Relaxed structures from a DFT study of a Ge vacancy near the interface of SiO2 on Si0.75Ge0.25(001) strained to Si

They can include metastable forms and reference structures, such as a clean host or a free molecule. Learned potentials proposed many of the starting structures, and made any amorphous part.

A periodic cell (Ge19H6O69Si113, charge -1, net moment 1 μB), relaxed in r2SCAN:
207
Lattice="10.8886 0 0 0 10.8886 0 0.5327 0.1803 30.2467" pbc="T T T"
O 2.827 8.219 0.161
O 8.331 2.729 0.253
Si 4.385 4.094 0.646
Si 1.685 7.117 0.622
Si 3.946 9.341 0.639
Si 1.278 1.265 0.691
Si 7.448 7.381 0.749
Si 9.153 9.087 0.729
Si 7.256 1.582 0.767
Si 9.444 3.779 0.886
Si 2.809 5.411 1.849
Si 5.579 8.206 1.937
Si 2.821 0.052 1.972
Si 8.302 5.532 1.969
Si 0.092 8.202 1.969
Si 5.666 2.757 2.054
Si 8.294 10.845 2.068
Si 0.041 2.576 2.186
Si 4.199 1.41 3.329
Si 1.483 4.07 3.306
Si 4.19 6.778 3.251
Si 1.451 9.568 3.335
Si 6.969 4.159 3.386
Si 9.68 6.815 3.371
Si 6.845 9.564 3.388
Si 9.591 1.265 3.518
Si 2.844 8.177 4.632
Si 2.854 2.772 4.701
Ge 0.116 5.412 4.742
Ge 5.503 5.446 4.736
Si 8.274 8.2 4.697
Si 8.282 2.758 4.755
Ge 0.1 10.819 4.841
Ge 5.493 10.913 4.774
Ge 1.488 1.415 6.129
Si 9.623 4.071 6.148
Ge 1.499 6.849 6.107
Ge 6.901 6.858 6.113
Si 4.123 9.507 6.109
Ge 6.898 1.426 6.158
Si 4.155 4.086 6.155
Si 9.575 9.488 6.185
Si 10.972 2.744 7.524
Si 5.509 2.754 7.542
Si 8.253 5.447 7.473
Si 2.828 5.47 7.52
Si 5.496 8.202 7.499
Si 10.963 8.161 7.517
Si 2.81 10.883 7.491
Si 8.25 10.902 7.53
Si 9.581 6.803 8.841
Si 1.44 9.543 8.85
Si 4.147 1.355 8.854
Si 9.595 1.398 8.884
Si 1.46 4.096 8.854
Si 6.898 4.12 8.86
Si 4.148 6.861 8.893
Si 6.862 9.543 8.86
Si 2.835 2.751 10.198
Si 8.245 2.784 10.24
Ge 10.924 5.422 10.221
Si 8.23 8.179 10.188
Ge 5.524 5.473 10.259
Si 2.787 8.238 10.259
Ge 5.458 10.858 10.273
Ge 10.957 10.889 10.251
Ge 1.494 1.41 11.623
Ge 6.835 1.436 11.61
Si 4.144 4.086 11.613
Ge 1.391 6.849 11.607
Si 9.545 9.506 11.582
Si 9.583 4.097 11.67
Ge 6.896 6.882 11.687
Si 4.106 9.523 11.744
Si 2.788 5.463 12.921
Si 8.184 10.876 12.894
Si 10.986 2.751 12.985
Si 10.837 8.158 12.996
Si 2.809 0.087 13.109
Si 5.47 2.784 13.057
Si 8.253 5.482 13.062
Si 5.456 8.151 13.125
Si 9.584 1.312 14.182
Si 1.463 4.138 14.305
Si 1.347 9.521 14.258
Si 6.828 9.649 14.342
Si 6.897 4.109 14.362
Si 4.129 6.637 14.427
Si 4.109 1.538 14.532
Si 9.498 6.883 14.496
Si 8.367 2.738 15.578
Si 2.775 8.236 15.551
Si 10.816 10.788 15.591
Ge 11.036 5.513 15.733
Si 3.078 3.276 15.823
Si 7.989 8.234 15.796
Ge 5.564 0.184 15.851
O 0.978 0.881 16.388
Si 4.387 5.22 16.563
Si 4.445 9.23 16.828
Si 10.038 3.714 16.905
Ge 6.003 7.375 16.916
Si 1.785 6.714 16.996
Si 7.296 1.352 17.094
Si 9.241 9.788 17.062
O 2.33 2.816 17.268
Si 0.842 2.146 17.394
O 3.094 5.825 17.451
O 8.319 0.163 17.617
O 5.335 4.362 17.628
H 9.49 4.102 18.226
H 3.899 9.557 18.179
O 6.916 2.361 18.339
O 1.002 7.252 18.323
O 9.949 9.107 18.387
O 0.436 1.475 18.821
Si 6.282 3.798 18.805
Si 10.595 7.797 19.104
Si 6.354 7.947 19.143
O 7.396 4.926 19.207
O 9.463 6.639 19.236
O 6.41 9.563 19.596
Si 7.957 6.354 19.817
O 4.99 7.391 19.916
O 5.436 3.45 20.144
Si 10.922 1.34 20.369
O 4.933 0.841 20.571
O 11.15 8.238 20.563
O 9.32 1.193 20.683
Si 5.807 10.39 20.865
O 0.715 10.87 20.968
Si 4.734 2.37 21.114
O 0.546 2.684 21.077
O 3.162 2.706 21.181
O 8.099 6.2 21.443
Si 4.676 7.722 21.46
O 1.751 4.949 21.618
Si 10.978 9.492 21.555
O 4.914 9.317 21.717
O 7.068 10.94 21.713
Si 8.648 0.257 21.835
Si 1.812 3.322 21.831
O 3.148 7.3 21.772
O 9.382 9.703 21.78
O 5.68 6.853 22.386
Si 2.428 6.083 22.546
O 5.379 2.529 22.603
Si 7.101 6.16 22.707
O 0.785 9.171 22.973
O 6.94 4.61 23.135
O 8.911 0.907 23.293
O 1.635 2.875 23.37
O 3.573 5.276 23.359
O 1.386 6.696 23.618
Si 6.145 3.353 23.759
O 7.7 7.026 23.929
H 1.974 3.399 24.101
Si 0.734 8.075 24.152
O 7.128 2.361 24.567
O 10.12 7.751 24.598
Si 8.154 1.125 24.696
O 5.133 3.943 24.885
Si 3.945 5.027 24.896
O 7.352 10.664 25.142
Si 8.716 7.227 25.15
O 1.515 8.659 25.426
O 2.628 4.338 25.552
O 4.297 6.436 25.593
O 9.307 1.489 25.768
O 8.871 5.776 25.866
O 5.59 8.749 25.957
O 8.142 8.345 26.184
Si 7.008 9.508 26.225
H 2.956 10.601 26.173
O 0.764 2.692 26.398
Si 4.672 7.601 26.655
Si 2.25 9.408 26.65
Si 2.02 3.595 26.85
Si 10.18 2.213 26.902
O 3.339 8.327 27.225
Si 9.034 5.152 27.344
O 9.413 3.575 27.353
O 3.159 2.656 27.494
O 5.328 4.189 27.661
O 6.941 10.223 27.678
O 5.491 6.857 27.845
O 1.16 9.874 27.765
O 1.636 4.755 27.892
O 5.38 1.478 27.96
O 10.407 1.113 28.074
O 7.65 5.325 28.143
O 10.206 6.029 28.057
Si 4.582 2.855 28.225
Si 6.069 5.447 28.392
Si 6.154 0.273 28.728
Si 11.084 10.698 28.776
Si 0.624 5.532 28.872
O 9.96 9.698 29.389
O 1.435 6.761 29.522
O 5.098 10.241 29.543
H 7.69 7.344 29.56
O 7.222 0.984 29.697
O 4.385 3.145 29.809
H 2.308 2.404 29.945
O 10.987 4.475 29.959
O 5.786 5.351 29.987
O 1.015 0.291 30.079

A periodic cell (Ge19H6O69Si113), relaxed in r2SCAN:
207
Lattice="10.8886 0 0 0 10.8886 0 0.5327 0.1803 30.2467" pbc="T T T"
O 2.826 8.218 0.162
O 8.312 2.726 0.264
Si 4.408 4.079 0.612
Si 1.681 7.117 0.617
Si 3.954 9.336 0.625
Si 1.29 1.281 0.681
Si 9.161 9.1 0.742
Si 7.253 1.565 0.777
Si 7.45 7.396 0.766
Si 9.419 3.793 0.873
Si 2.822 5.405 1.831
Si 5.577 8.216 1.949
Si 2.826 0.055 1.962
Si 8.29 5.537 1.984
Si 0.095 8.201 1.981
Si 5.659 2.748 2.056
Si 8.297 10.846 2.095
Si 10.925 2.593 2.166
Si 4.191 1.408 3.338
Si 1.483 4.074 3.302
Si 4.188 6.783 3.253
Si 1.455 9.575 3.337
Si 6.957 4.161 3.393
Si 9.676 6.816 3.385
Si 6.84 9.564 3.412
Si 9.598 1.285 3.522
Si 2.842 8.182 4.643
Si 2.845 2.773 4.71
Ge 5.5 5.457 4.746
Si 8.269 8.196 4.719
Ge 5.482 0.028 4.793
Si 8.277 2.768 4.767
Ge 0.112 5.41 4.753
Ge 0.102 10.828 4.845
Ge 1.492 6.853 6.117
Si 4.113 9.513 6.136
Ge 1.483 1.415 6.152
Ge 6.891 1.434 6.17
Si 4.147 4.101 6.156
Si 9.614 4.074 6.175
Ge 6.902 6.851 6.15
Si 9.57 9.496 6.191
Si 5.502 2.779 7.545
Si 8.25 5.436 7.53
Si 2.819 5.472 7.533
Si 5.492 8.209 7.525
Si 10.952 8.164 7.527
Si 2.797 10.887 7.532
Si 8.243 10.907 7.54
Si 10.961 2.738 7.55
Si 4.138 1.403 8.862
Si 9.576 1.392 8.914
Si 1.449 4.1 8.873
Si 6.883 4.099 8.921
Si 9.586 6.815 8.881
Si 4.137 6.864 8.91
Si 1.408 9.537 8.883
Si 6.859 9.558 8.883
Si 2.81 2.764 10.238
Si 8.225 8.192 10.218
Si 8.234 2.748 10.309
Ge 10.938 5.423 10.26
Ge 5.499 5.482 10.295
Si 2.769 8.231 10.277
Ge 5.468 10.93 10.264
Ge 10.906 10.869 10.298
Ge 1.455 1.4 11.642
Ge 6.838 1.393 11.73
Si 4.115 4.103 11.665
Si 9.576 4.104 11.695
Ge 1.399 6.845 11.67
Ge 6.898 6.883 11.703
Si 9.513 9.489 11.675
Si 4.076 9.615 11.671
Si 10.951 2.728 13.018
Si 2.792 5.484 13.036
Si 5.449 8.291 12.992
Si 5.457 2.818 13.093
Si 8.29 5.501 13.087
Si 10.805 8.105 13.057
Si 8.122 10.775 13.077
Si 2.759 10.954 13.121
Si 9.564 1.29 14.264
Si 4.168 6.904 14.333
Si 1.319 9.479 14.308
Si 1.417 4.095 14.389
Si 6.856 4.205 14.406
Si 4.078 1.528 14.495
Si 6.688 9.534 14.548
Si 9.372 6.966 14.589
Si 8.217 2.704 15.602
Si 10.669 10.615 15.621
Si 2.749 8.232 15.674
Ge 10.957 5.601 15.756
Ge 5.877 5.962 15.754
Ge 5.413 0.172 15.892
Si 2.991 3.123 15.869
Si 7.394 8.042 16.298
Si 10.113 3.587 16.527
O 0.707 0.562 16.701
Si 4.258 4.792 17.046
Si 7.203 1.229 17.127
Si 1.766 6.654 17.095
Si 3.966 9.594 17.109
Si 9.042 9.577 17.067
O 2.238 2.556 17.254
Si 0.723 2 17.426
O 2.992 5.695 17.615
O 8.282 10.968 17.576
H 3.066 10.349 18.029
O 5 4.082 18.308
Si 5.738 8.6 18.262
O 6.798 2.135 18.419
O 0.971 7.222 18.393
O 9.874 9.012 18.372
O 11.166 1.758 18.937
Si 6.296 3.524 19.092
O 7.484 4.638 19.14
Si 10.51 7.728 19.129
O 9.392 6.549 19.16
O 6.151 9.914 19.218
O 5.311 7.435 19.384
Si 8.785 5.244 19.932
H 9.822 4.212 19.972
Si 10.883 1.385 20.463
O 5.822 3.171 20.584
O 10.991 8.182 20.609
Si 5.73 10.38 20.719
O 4.706 0.742 20.79
O 9.283 1.289 20.75
O 0.632 10.82 20.83
Si 4.943 7.515 20.977
O 3.266 2.834 21.221
O 0.628 2.58 21.308
O 3.431 7 21.303
Si 4.755 2.254 21.39
O 8.396 5.709 21.431
O 5.075 9.074 21.432
Si 10.884 9.503 21.536
O 7.022 10.926 21.502
O 1.75 4.923 21.702
Si 8.555 0.309 21.825
O 5.964 6.601 21.823
O 9.309 9.767 21.805
Si 1.902 3.313 21.951
Si 2.622 6.103 22.386
Si 7.236 5.92 22.536
O 5.274 2.325 22.926
O 0.718 9.281 22.956
O 6.871 4.47 23.14
O 8.7 0.994 23.271
O 3.714 5.351 23.322
O 1.684 6.943 23.39
O 1.901 2.85 23.49
O 7.746 6.908 23.718
Si 6.095 3.298 23.932
Si 0.786 8.103 24.059
H 1.98 3.481 24.212
O 10.202 7.547 24.406
Si 8.133 1.16 24.764
O 7.119 2.414 24.809
Si 3.937 5.101 24.894
O 5.092 3.991 24.994
Si 8.745 7.151 24.968
O 7.35 10.689 25.182
O 1.448 8.653 25.414
O 2.577 4.48 25.551
O 4.299 6.503 25.579
O 9.402 1.469 25.717
O 8.839 5.739 25.769
O 8.188 8.323 25.962
O 5.622 8.751 25.999
H 2.908 10.599 26.114
Si 7.061 9.476 26.211
O 0.807 2.737 26.423
Si 2.218 9.409 26.621
Si 4.674 7.622 26.681
Si 10.216 2.227 26.883
Si 2.077 3.637 26.852
O 3.326 8.353 27.21
O 9.393 3.57 27.295
Si 9.062 5.161 27.261
O 3.273 2.698 27.384
O 5.486 4.147 27.665
O 1.142 9.879 27.749
O 7.034 10.152 27.695
O 5.433 1.427 27.942
O 10.305 6.009 27.89
O 5.471 6.833 27.861
O 1.735 4.717 27.991
O 10.419 1.135 28.067
O 7.725 5.423 28.123
Si 4.673 2.836 28.18
Si 6.138 5.451 28.389
Si 6.207 0.22 28.714
Si 0.64 5.538 28.842
Si 11.088 10.714 28.77
O 9.964 9.726 29.407
O 1.407 6.78 29.524
O 5.132 10.196 29.521
H 7.69 7.366 29.577
O 7.244 0.943 29.711
O 4.423 3.136 29.761
H 2.336 2.427 29.947
O 10.897 4.526 29.916
O 5.849 5.331 29.986
O 1.04 0.308 30.059

A periodic cell (Ge19H6O69Si113, charge -1, net moment 1 μB), relaxed in r2SCAN:
207
Lattice="10.8886 0 0 0 10.8886 0 0.5327 0.1803 30.2467" pbc="T T T"
O 2.827 8.208 0.143
O 8.334 2.722 0.243
Si 4.394 4.116 0.649
Si 1.672 7.119 0.61
Si 3.946 9.327 0.633
Si 1.297 1.272 0.705
Si 9.152 9.104 0.743
Si 7.258 1.582 0.77
Si 9.451 3.782 0.849
Si 7.464 7.385 0.761
Si 2.812 5.42 1.85
Si 5.587 8.206 1.935
Si 2.838 0.041 1.973
Si 8.326 5.526 1.965
Si 0.1 8.209 1.97
Si 5.681 2.772 2.054
Si 8.296 10.851 2.083
Si 0.056 2.598 2.169
Si 4.221 1.403 3.326
Si 1.504 4.066 3.31
Si 4.209 6.78 3.252
Si 1.476 9.557 3.343
Si 7.002 4.154 3.391
Si 9.704 6.806 3.37
Si 6.857 9.551 3.396
Si 9.617 1.274 3.511
Si 2.873 8.168 4.643
Si 2.877 2.759 4.697
Ge 0.136 5.399 4.749
Ge 5.532 5.446 4.732
Si 8.298 8.184 4.688
Si 8.311 2.752 4.763
Ge 0.123 10.817 4.835
Ge 5.509 10.9 4.781
Ge 1.522 1.394 6.137
Si 4.19 4.075 6.141
Ge 1.536 6.825 6.114
Ge 6.948 6.839 6.129
Si 4.156 9.487 6.132
Ge 6.932 1.404 6.161
Si 9.658 4.048 6.168
Si 9.603 9.467 6.173
Si 5.542 2.75 7.526
Si 11.009 2.714 7.541
Si 2.866 5.435 7.522
Si 8.297 5.417 7.5
Si 10.992 8.139 7.507
Si 5.542 8.18 7.518
Si 2.841 10.86 7.509
Si 8.286 10.869 7.527
Si 4.183 1.367 8.842
Si 9.632 1.35 8.893
Si 1.511 4.058 8.871
Si 6.944 4.072 8.874
Si 4.197 6.816 8.893
Si 9.641 6.777 8.858
Si 1.464 9.502 8.854
Si 6.914 9.52 8.882
Si 2.874 2.716 10.24
Ge 10.993 5.388 10.237
Si 8.294 8.145 10.207
Si 2.829 8.191 10.236
Ge 5.51 10.893 10.242
Si 8.287 2.721 10.254
Ge 5.561 5.413 10.271
Ge 10.982 10.835 10.274
Ge 1.499 6.782 11.637
Si 9.606 9.442 11.644
Si 4.13 9.562 11.645
Ge 1.526 1.348 11.652
Ge 6.887 1.388 11.674
Si 4.212 4.022 11.671
Si 9.645 4.037 11.653
Ge 6.955 6.822 11.674
Si 5.503 8.23 12.949
Si 11.025 2.697 13.004
Si 2.901 5.416 13.002
Si 8.323 5.392 13.034
Si 10.95 8.08 13.02
Si 8.212 10.787 12.959
Si 5.526 2.728 13.144
Si 2.837 10.887 13.127
Si 9.598 1.264 14.206
Si 1.539 4.062 14.338
Si 4.256 6.832 14.319
Si 6.935 4.129 14.439
Si 9.585 6.787 14.448
Si 1.441 9.411 14.354
Si 6.85 9.494 14.382
Si 4.167 1.375 14.575
Si 8.342 2.64 15.62
Si 10.774 10.645 15.552
Ge 11.058 5.398 15.749
Si 7.952 7.928 15.737
Si 2.866 8.118 15.733
Ge 5.975 5.936 15.753
Si 3.039 3.032 15.872
Ge 5.565 10.846 15.944
O 0.898 0.696 16.449
Si 10.028 3.612 16.912
Si 4.291 4.731 16.983
Si 9.178 9.587 16.98
Si 7.278 1.183 17.109
Si 1.777 6.548 17.079
Si 4.285 9.246 17.244
O 2.272 2.601 17.307
Si 0.758 1.994 17.4
O 3.043 5.629 17.609
O 8.293 10.858 17.578
H 3.394 10.061 18.131
O 4.984 3.978 18.256
H 9.555 4.009 18.257
O 9.976 8.991 18.287
O 6.888 2.126 18.407
O 0.992 7.115 18.402
O 11.191 1.395 18.83
Si 6.304 3.503 19.041
O 6.812 7.299 19.008
O 7.391 4.717 19.085
O 9.358 6.556 19.062
Si 10.528 7.689 19.07
Si 5.503 8.296 19.12
Si 7.865 6.192 19.579
O 6.018 9.806 19.62
Si 10.879 1.31 20.391
O 5.833 3.189 20.55
O 10.938 8.159 20.571
O 9.284 1.254 20.755
O 0.622 10.797 20.932
O 4.639 0.846 20.957
O 0.632 2.628 21.04
Si 5.634 10.47 21.053
O 3.25 3.019 21.201
O 7.969 6.216 21.2
Si 4.635 7.773 21.291
Si 4.716 2.401 21.407
Si 10.84 9.45 21.536
O 3.115 7.258 21.584
O 6.986 0.148 21.72
O 1.611 5 21.666
Si 1.802 3.381 21.836
O 9.261 9.739 21.804
Si 8.57 0.314 21.876
O 4.901 9.283 21.907
O 5.604 6.735 22.092
Si 2.409 6.126 22.506
Si 7.039 6.128 22.515
O 5.205 2.541 22.948
O 0.691 9.171 22.939
O 6.939 4.583 22.989
O 8.826 0.965 23.33
O 3.555 5.317 23.326
O 1.639 2.86 23.353
O 1.454 6.787 23.624
O 7.628 7.01 23.739
Si 6.161 3.468 23.867
H 2.031 3.341 24.089
Si 0.667 8.097 24.137
O 10.047 7.677 24.476
O 7.177 2.517 24.683
Si 8.115 1.202 24.754
Si 3.915 5.138 24.883
O 5.257 4.255 24.955
Si 8.608 7.226 25.006
O 7.236 10.776 25.154
O 1.35 8.712 25.45
O 2.67 4.307 25.522
O 4.111 6.581 25.563
O 9.311 1.467 25.807
O 8.742 5.81 25.793
O 8.046 8.39 25.995
O 5.499 8.822 25.97
H 2.849 10.646 26.081
Si 6.935 9.56 26.189
O 0.746 2.732 26.41
Si 2.149 9.48 26.628
Si 4.567 7.679 26.66
Si 2.023 3.62 26.841
Si 10.157 2.261 26.92
O 3.247 8.424 27.232
O 9.352 3.627 27.284
Si 8.976 5.207 27.277
O 3.143 2.676 27.515
O 5.316 4.19 27.669
O 6.943 10.221 27.67
O 1.64 4.818 27.841
O 5.393 6.868 27.804
O 1.097 9.981 27.753
O 5.366 1.476 27.968
O 10.191 6.058 27.956
O 10.376 1.212 28.139
O 7.608 5.405 28.102
Si 4.574 2.859 28.242
Si 6.025 5.481 28.369
Si 6.152 0.269 28.729
Si 0.591 5.562 28.815
Si 11.041 10.77 28.806
O 9.929 9.747 29.402
O 1.39 6.773 29.517
O 5.1 10.224 29.533
H 7.71 7.344 29.571
O 7.218 0.979 29.7
O 4.397 3.151 29.826
H 2.335 2.388 29.943
O 10.932 4.479 29.868
O 5.763 5.386 29.968
O 0.993 0.314 30.109

A periodic cell (Ge19H6O69Si113), relaxed in r2SCAN:
207
Lattice="10.8886 0 0 0 10.8886 0 0.5327 0.1803 30.2467" pbc="T T T"
O 2.822 8.207 0.149
O 8.332 2.72 0.248
Si 4.391 4.115 0.644
Si 1.666 7.117 0.604
Si 3.944 9.329 0.622
Si 1.289 1.271 0.697
Si 9.148 9.103 0.736
Si 7.254 1.579 0.765
Si 9.449 3.783 0.841
Si 7.457 7.382 0.75
Si 2.808 5.42 1.846
Si 5.585 8.206 1.928
Si 2.835 0.044 1.964
Si 8.322 5.528 1.958
Si 0.098 8.21 1.966
Si 5.679 2.77 2.051
Si 8.295 10.851 2.081
Si 0.055 2.602 2.166
Si 4.207 6.779 3.245
Si 4.219 1.401 3.32
Si 1.5 4.069 3.307
Si 1.474 9.559 3.334
Si 7 4.154 3.385
Si 9.701 6.804 3.365
Si 6.854 9.551 3.392
Si 9.618 1.274 3.504
Si 2.872 8.17 4.638
Si 2.875 2.759 4.694
Ge 0.136 5.404 4.745
Ge 5.534 5.449 4.727
Si 8.293 8.183 4.691
Si 8.312 2.752 4.758
Ge 0.124 10.819 4.829
Ge 5.51 10.903 4.776
Ge 1.52 1.394 6.131
Si 4.191 4.078 6.132
Ge 1.534 6.829 6.107
Ge 6.943 6.836 6.129
Si 4.156 9.491 6.125
Ge 6.932 1.405 6.154
Si 9.66 4.051 6.16
Si 9.604 9.47 6.166
Si 11.012 2.716 7.536
Si 5.545 2.753 7.519
Si 2.867 5.441 7.514
Si 8.299 5.419 7.498
Si 10.994 8.144 7.501
Si 5.542 8.183 7.516
Si 2.841 10.866 7.505
Si 8.287 10.874 7.52
Si 4.185 1.374 8.836
Si 1.463 9.507 8.848
Si 9.635 1.35 8.886
Si 1.515 4.061 8.864
Si 6.944 4.072 8.872
Si 4.196 6.817 8.891
Si 9.645 6.781 8.853
Si 6.917 9.525 8.877
Si 2.877 2.721 10.236
Ge 11.002 5.394 10.232
Si 8.297 8.149 10.201
Si 2.824 8.195 10.233
Ge 5.516 10.905 10.237
Si 8.29 2.718 10.251
Ge 5.566 5.419 10.266
Ge 10.988 10.842 10.269
Ge 1.528 1.354 11.647
Si 9.657 4.034 11.637
Ge 1.497 6.788 11.638
Si 9.61 9.448 11.634
Si 4.125 9.575 11.628
Ge 6.893 1.388 11.675
Si 4.217 4.031 11.663
Ge 6.958 6.826 11.665
Si 5.502 8.246 12.925
Si 11.031 2.701 13
Si 2.909 5.426 12.998
Si 8.335 5.389 13.011
Si 10.949 8.089 13.02
Si 8.222 10.79 12.958
Si 5.532 2.737 13.14
Si 2.836 10.895 13.12
Si 9.602 1.275 14.21
Si 1.54 4.074 14.328
Si 4.252 6.867 14.306
Si 6.962 4.131 14.429
Si 9.592 6.765 14.439
Si 1.442 9.421 14.354
Si 6.831 9.504 14.369
Si 4.178 1.374 14.565
Si 8.348 2.639 15.634
Si 10.743 10.623 15.551
Ge 5.992 5.958 15.719
Si 7.889 7.865 15.699
Si 2.864 8.135 15.74
Si 3.051 3.041 15.845
Ge 11.065 5.394 15.756
Ge 5.556 10.847 15.949
O 0.828 0.627 16.526
Si 10.041 3.603 16.918
Si 4.308 4.75 16.994
Si 9.121 9.537 16.988
Si 7.27 1.178 17.114
Si 1.779 6.557 17.081
O 2.28 2.572 17.258
Si 4.28 9.252 17.262
Si 0.763 1.978 17.415
O 3.056 5.643 17.601
O 8.271 10.832 17.57
H 3.389 10.076 18.138
O 5 3.978 18.242
H 9.569 4.007 18.261
O 9.957 8.963 18.269
O 6.887 2.117 18.411
O 0.992 7.114 18.401
O 0.344 1.452 18.874
O 6.814 7.292 18.992
Si 6.31 3.497 19.05
O 7.396 4.71 19.081
O 9.358 6.542 19.058
Si 10.524 7.677 19.076
Si 5.507 8.292 19.138
Si 7.865 6.186 19.583
O 6.02 9.805 19.621
Si 10.883 1.322 20.427
O 5.82 3.191 20.548
O 10.934 8.163 20.565
O 9.28 1.252 20.751
O 4.636 0.847 20.95
O 0.618 10.795 20.938
O 0.612 2.629 21.111
Si 5.631 10.474 21.055
O 3.238 3.014 21.2
O 7.966 6.217 21.199
Si 4.635 7.772 21.306
Si 4.705 2.4 21.412
Si 10.832 9.449 21.542
O 3.117 7.252 21.586
O 6.982 0.156 21.717
O 1.611 4.999 21.692
O 9.251 9.734 21.791
Si 8.567 0.313 21.876
Si 1.806 3.381 21.873
O 4.898 9.286 21.906
O 5.61 6.739 22.099
Si 2.416 6.126 22.523
Si 7.043 6.127 22.523
O 5.202 2.542 22.948
O 0.676 9.163 22.943
O 6.939 4.58 22.985
O 8.832 0.957 23.329
O 3.568 5.319 23.334
O 1.679 2.858 23.389
O 1.473 6.796 23.642
O 7.64 7.009 23.739
Si 6.163 3.465 23.867
H 2.072 3.342 24.123
Si 0.67 8.098 24.15
O 10.058 7.66 24.498
O 7.181 2.511 24.675
Si 8.12 1.197 24.753
Si 3.926 5.137 24.892
O 5.267 4.253 24.96
Si 8.612 7.22 25.014
O 7.241 10.772 25.152
O 2.68 4.305 25.529
O 1.352 8.732 25.453
O 4.12 6.579 25.572
O 9.314 1.465 25.805
O 8.726 5.801 25.799
O 8.047 8.386 25.999
O 5.501 8.824 25.971
H 2.858 10.656 26.103
Si 6.938 9.558 26.187
O 0.745 2.736 26.413
Si 2.156 9.486 26.637
Si 4.571 7.682 26.665
Si 2.024 3.62 26.843
Si 10.158 2.26 26.919
O 3.249 8.424 27.238
O 9.35 3.621 27.292
Si 8.97 5.2 27.281
O 3.138 2.674 27.524
O 5.308 4.195 27.675
O 6.946 10.221 27.669
O 1.642 4.821 27.842
O 5.398 6.874 27.812
O 1.103 9.976 27.769
O 5.368 1.48 27.968
O 10.184 6.055 27.958
O 10.376 1.21 28.14
O 7.607 5.397 28.116
Si 4.572 2.859 28.242
Si 6.023 5.484 28.371
Si 6.151 0.268 28.722
Si 0.588 5.562 28.809
Si 11.036 10.767 28.805
O 9.921 9.744 29.4
O 1.381 6.775 29.517
O 5.097 10.224 29.527
H 7.706 7.345 29.561
O 7.214 0.971 29.704
O 4.395 3.146 29.83
H 2.326 2.38 29.929
O 10.936 4.479 29.87
O 5.757 5.389 29.973
O 0.973 0.309 30.124
